Relaxed structures: Im-3m W(110) on I41/amd WB(001)

7 cells of W(110) on 5 of WB(001), with [1-10] along [1-10]; the film is strained by −0.1% and −1.1% in the plane and +0.6% along its normal. The learned potential PET-MAD placed the film on the substrate, for up to three pairs of terminations. DFT then relaxed up to 6 Å on each side of the interface, with the rest of the substrate held and the rest of the film rigid, and the same atoms of each slab alone.

The interface (B30W72), relaxed in r2SCAN+rVV10:
102
Lattice="3.1234 3.1234 0 -9.3701 6.2467 0 0 0 38.4" pbc="T T F"
B -1.562 3.122 7.043
B 1.561 3.122 7.043
B -7.809 6.245 7.043
B -4.686 6.245 7.043
B -1.562 6.245 7.043
W -0.001 1.559 7.529
W -6.247 4.683 7.529
W -3.124 4.683 7.529
W -0.001 4.683 7.529
W -6.247 7.806 7.529
W -1.563 3.121 9.348
W 1.561 3.121 9.348
W -7.809 6.244 9.348
W -4.686 6.244 9.348
W -1.563 6.244 9.348
B -0.002 1.56 9.98
B -6.249 4.683 9.98
B -3.126 4.683 9.98
B -0.002 4.683 9.98
B -6.249 7.807 9.98
B -1.563 1.56 11.067
B 1.561 1.56 11.067
B -4.686 4.684 11.067
B -1.563 4.684 11.067
B -4.686 7.807 11.067
W -3.125 3.122 11.763
W -0.002 3.122 11.763
W 3.121 3.122 11.763
W -6.249 6.246 11.763
W -3.125 6.246 11.763
W -1.56 1.564 13.548
W 1.56 1.564 13.544
W -4.691 4.68 13.549
W -1.563 4.684 13.55
W -4.686 7.804 13.544
B 0 0 14.243
B -3.125 3.123 14.247
B 0.004 3.123 14.247
B -6.25 6.244 14.243
B -3.131 6.244 14.247
B 0.002 1.564 15.29
B -6.253 4.68 15.29
B -3.13 4.681 15.283
B 0.002 4.686 15.283
B -6.249 7.807 15.281
W -1.558 3.129 15.992
W 1.572 3.129 15.991
W -7.81 6.245 15.983
W -4.7 6.238 15.991
W -1.57 6.238 15.992
W -0.008 1.561 17.78
W -6.243 4.682 17.78
W -3.141 4.696 17.774
W 0.013 4.671 17.774
W -6.249 7.807 17.763
B -4.65 3.134 18.374
B -1.6 3.11 18.374
B 1.527 3.067 18.388
B -7.81 6.245 18.355
B -4.656 6.3 18.387
W -3.124 3.12 20.198
W -0.388 3.529 20.246
W -2.735 5.833 20.247
W -7.616 7.618 20.206
W -4.878 7.992 20.205
W -0.903 0.924 20.292
W -5.343 5.314 20.291
W -2.011 2.007 22.489
W 0.671 2.446 22.505
W -4.236 4.232 22.489
W -1.562 4.681 22.463
W -6.471 6.469 22.471
W -3.794 6.916 22.505
W -6.022 9.14 22.471
W -0.892 0.888 24.733
W -3.124 3.12 24.73
W -0.448 3.566 24.731
W -5.355 5.351 24.733
W -2.676 5.796 24.731
W -7.587 7.58 24.73
W -4.907 8.029 24.73
W -2.008 2.004 26.982
W 0.669 2.45 26.982
W -4.239 4.235 26.982
W -1.562 4.681 26.982
W -6.47 6.466 26.982
W -3.793 6.912 26.982
W -6.024 9.143 26.982
W -0.89 0.887 29.219
W -3.121 3.118 29.219
W -0.444 3.564 29.219
W -5.352 5.349 29.219
W -2.675 5.795 29.219
W -7.583 7.58 29.219
W -4.906 8.026 29.219
W -2.003 1.999 31.384
W 0.674 2.445 31.384
W -4.234 4.23 31.384
W -1.557 4.676 31.384
W -6.465 6.461 31.384
W -3.788 6.907 31.384
W -6.019 9.138 31.384

The strained slab of Im-3m W(110) alone (W42), relaxed in r2SCAN+rVV10:
42
Lattice="3.1234 3.1234 0 -9.3701 6.2467 0 0 0 25.6" pbc="T T F"
W -0.896 0.885 7.232
W -3.127 3.116 7.232
W -0.45 3.562 7.232
W -5.358 5.347 7.232
W -2.68 5.793 7.232
W -7.589 7.578 7.232
W -4.911 8.024 7.232
W -2.013 2.001 9.418
W 0.664 2.448 9.418
W -4.244 4.232 9.418
W -1.567 4.679 9.418
W -6.475 6.463 9.418
W -3.798 6.91 9.418
W -6.029 9.14 9.418
W -0.898 0.886 11.675
W -3.129 3.117 11.675
W -0.452 3.563 11.675
W -5.36 5.348 11.675
W -2.683 5.794 11.675
W -7.591 7.579 11.675
W -4.914 8.025 11.675
W -2.014 2.002 13.926
W 0.663 2.448 13.926
W -4.245 4.233 13.926
W -1.568 4.679 13.926
W -6.476 6.464 13.926
W -3.799 6.91 13.926
W -6.03 9.141 13.926
W -0.896 0.885 16.163
W -3.127 3.116 16.163
W -0.45 3.562 16.163
W -5.358 5.347 16.163
W -2.681 5.793 16.163
W -7.589 7.578 16.163
W -4.912 8.024 16.163
W -2.009 1.997 18.329
W 0.668 2.443 18.329
W -4.24 4.228 18.329
W -1.563 4.674 18.329
W -6.471 6.459 18.329
W -3.794 6.905 18.329
W -6.025 9.136 18.329
